Relaxed surfaces of Ni18SiSb17 (P-62m)

Miller indices refer to the conventional cell with roughly a = 6.8 Å, c = 15.3 Å. A slab's termination, or an adsorbate's site, needn't be the most stable one. Unless it was free, the lattice is the bulk crystal's, which may come from another functional.

A (10-10) slab (36 Ni, 34 Sb and 2 Si atoms), relaxed in r2SCAN:
72
Lattice="6.7655 0 0 0 15.3116 0 0 0 24.0718" pbc="T T F"
Sb 4.448 2.669 7.045
Sb 4.448 12.643 7.045
Sb 0.064 5.103 7.084
Sb 4.424 7.656 7.074
Sb 0.064 10.209 7.084
Sb 0.273 0 7.177
Ni 2.232 3.804 7.398
Ni 2.261 6.362 7.368
Ni 2.261 8.949 7.368
Ni 2.232 11.508 7.398
Ni 2.524 1.196 7.666
Ni 2.524 14.115 7.666
Ni 5.462 1.236 9.007
Ni 5.462 14.076 9.007
Sb 1.039 2.498 9.107
Ni 5.645 3.813 9.086
Sb 3.417 5.082 9.125
Ni 5.625 6.375 9.053
Sb 1.078 7.656 9.099
Ni 5.625 8.937 9.053
Sb 3.417 10.229 9.125
Ni 5.645 11.499 9.086
Sb 1.039 12.814 9.107
Si 3.448 0 9.331
Sb 6.698 0 11.021
Ni 2.26 1.24 11.014
Sb 4.486 2.514 11.038
Sb 6.747 5.102 11.049
Sb 4.504 7.656 11.041
Sb 6.747 10.209 11.049
Sb 4.486 12.798 11.038
Ni 2.26 14.072 11.014
Ni 2.227 3.803 11.079
Ni 2.239 6.373 11.068
Ni 2.239 8.939 11.068
Ni 2.227 11.509 11.079
Sb 1.104 2.514 13.034
Ni 5.61 3.803 12.993
Sb 3.364 5.102 13.022
Ni 5.622 6.373 13.003
Sb 1.121 7.656 13.031
Ni 5.622 8.939 13.003
Sb 3.364 10.209 13.022
Ni 5.61 11.509 12.993
Sb 1.104 12.798 13.034
Sb 3.316 0 13.051
Ni 5.643 1.24 13.057
Ni 5.643 14.072 13.057
Si 0.065 0 14.741
Sb 0.035 5.082 14.947
Sb 0.035 10.229 14.947
Sb 4.422 2.498 14.964
Ni 2.262 3.813 14.986
Ni 2.242 6.375 15.019
Sb 4.461 7.656 14.973
Ni 2.242 8.937 15.019
Ni 2.262 11.499 14.986
Sb 4.422 12.814 14.964
Ni 2.079 1.236 15.065
Ni 2.079 14.076 15.065
Ni 5.907 1.196 16.405
Ni 5.907 14.115 16.405
Ni 5.615 3.804 16.673
Ni 5.644 6.362 16.704
Ni 5.644 8.949 16.704
Ni 5.615 11.508 16.673
Sb 3.655 0 16.895
Sb 1.065 2.669 17.027
Sb 3.447 5.103 16.988
Sb 1.041 7.656 16.998
Sb 3.447 10.209 16.988
Sb 1.065 12.643 17.027

A (10-10) slab with H added as an adsorbate (1 H, 36 Ni, 34 Sb and 2 Si atoms), relaxed in r2SCAN with the first 36 atoms held:
73
Lattice="6.7655 0 0 0 15.3116 0 0 0 24.0718" pbc="T T F"
Sb 4.448 2.669 5.795
Sb 0.064 5.103 5.834
Sb 4.424 7.656 5.824
Sb 0.064 10.209 5.834
Sb 4.448 12.643 5.795
Sb 0.273 0 5.927
Ni 2.232 3.804 6.148
Ni 2.261 6.362 6.118
Ni 2.261 8.949 6.118
Ni 2.232 11.508 6.148
Ni 2.524 1.196 6.416
Ni 2.524 14.115 6.416
Ni 5.462 1.236 7.757
Ni 5.645 3.813 7.836
Ni 5.625 6.375 7.803
Sb 1.078 7.656 7.849
Ni 5.625 8.937 7.803
Ni 5.645 11.499 7.836
Ni 5.462 14.076 7.757
Sb 1.039 2.498 7.857
Sb 3.417 5.082 7.875
Sb 3.417 10.229 7.875
Sb 1.039 12.814 7.857
Si 3.448 0 8.081
Sb 6.698 0 9.771
Ni 2.26 1.24 9.764
Sb 4.486 2.514 9.788
Ni 2.227 3.803 9.829
Sb 6.747 5.102 9.799
Ni 2.239 6.373 9.818
Sb 4.504 7.656 9.791
Ni 2.239 8.939 9.818
Sb 6.747 10.209 9.799
Ni 2.227 11.509 9.829
Sb 4.486 12.798 9.788
Ni 2.26 14.072 9.764
Ni 5.607 3.797 11.749
Ni 5.607 11.515 11.749
Sb 3.32 0 11.788
Ni 5.64 1.234 11.82
Sb 1.092 2.52 11.772
Sb 3.369 5.102 11.77
Ni 5.626 6.373 11.757
Sb 1.124 7.656 11.783
Ni 5.626 8.939 11.757
Sb 3.369 10.21 11.77
Sb 1.092 12.792 11.772
Ni 5.64 14.078 11.82
Si 0.044 0 13.53
Sb 4.42 2.485 13.731
Ni 2.27 3.81 13.72
Sb 0.042 5.073 13.7
Sb 4.462 7.656 13.728
Sb 0.042 10.238 13.7
Ni 2.27 11.502 13.72
Sb 4.42 12.826 13.731
Ni 2.064 1.235 13.767
Ni 2.246 6.372 13.767
Ni 2.246 8.94 13.767
Ni 2.064 14.077 13.767
Ni 5.851 1.176 15.266
Ni 5.851 14.136 15.266
Ni 5.632 3.789 15.43
Ni 5.649 6.359 15.45
Ni 5.649 8.952 15.45
Ni 5.632 11.522 15.43
Sb 3.487 0 15.638
Sb 3.461 5.087 15.735
Sb 1.045 7.656 15.749
Sb 3.461 10.224 15.735
Sb 1.078 2.628 15.76
Sb 1.078 12.684 15.76
H 6.471 0 16.156

A (10-10) slab with S added as an adsorbate (36 Ni, 1 S, 34 Sb and 2 Si atoms), relaxed in r2SCAN with the first 36 atoms held:
73
Lattice="6.7655 0 0 0 15.3116 0 0 0 24.0718" pbc="T T F"
Sb 4.448 2.669 5.795
Sb 0.064 5.103 5.834
Sb 4.424 7.656 5.824
Sb 0.064 10.209 5.834
Sb 4.448 12.643 5.795
Sb 0.273 0 5.927
Ni 2.232 3.804 6.148
Ni 2.261 6.362 6.118
Ni 2.261 8.949 6.118
Ni 2.232 11.508 6.148
Ni 2.524 1.196 6.416
Ni 2.524 14.115 6.416
Ni 5.462 1.236 7.757
Ni 5.645 3.813 7.836
Ni 5.625 6.375 7.803
Sb 1.078 7.656 7.849
Ni 5.625 8.937 7.803
Ni 5.645 11.499 7.836
Ni 5.462 14.076 7.757
Sb 1.039 2.498 7.857
Sb 3.417 5.082 7.875
Sb 3.417 10.229 7.875
Sb 1.039 12.814 7.857
Si 3.448 0 8.081
Sb 6.698 0 9.771
Ni 2.26 1.24 9.764
Sb 4.486 2.514 9.788
Ni 2.227 3.803 9.829
Sb 6.747 5.102 9.799
Ni 2.239 6.373 9.818
Sb 4.504 7.656 9.791
Ni 2.239 8.939 9.818
Sb 6.747 10.209 9.799
Ni 2.227 11.509 9.829
Sb 4.486 12.798 9.788
Ni 2.26 14.072 9.764
Ni 5.597 3.807 11.723
Ni 5.607 6.371 11.742
Ni 5.624 11.508 11.743
Ni 5.638 1.254 11.822
Sb 1.099 2.523 11.788
Sb 3.346 5.097 11.788
Sb 1.118 7.651 11.785
Ni 5.625 8.924 11.772
Sb 3.389 10.215 11.756
Sb 1.116 12.8 11.788
Ni 5.66 14.074 11.811
Sb 3.335 15.3 11.791
Si 0.096 0.038 13.475
Sb 6.764 5.083 13.66
Ni 2.313 8.952 13.719
Sb 0.068 10.205 13.689
Ni 2.28 11.502 13.722
Sb 4.443 12.815 13.728
Ni 2.148 1.22 13.752
Sb 4.44 2.568 13.756
Ni 2.209 3.804 13.777
Ni 2.197 6.384 13.782
Sb 4.482 7.583 13.786
Ni 2.075 14.075 13.842
Ni 5.973 14.123 15.129
Ni 5.949 1.213 15.152
Ni 5.658 11.497 15.417
Ni 5.677 3.803 15.538
Ni 5.696 8.938 15.462
Ni 5.724 6.338 15.598
Sb 3.711 15.301 15.625
Sb 3.485 10.215 15.714
Sb 3.335 5.126 15.772
Sb 1.137 7.71 15.793
Sb 1.099 12.619 15.792
Sb 1.166 2.597 15.851
S 6.576 5.017 17.074
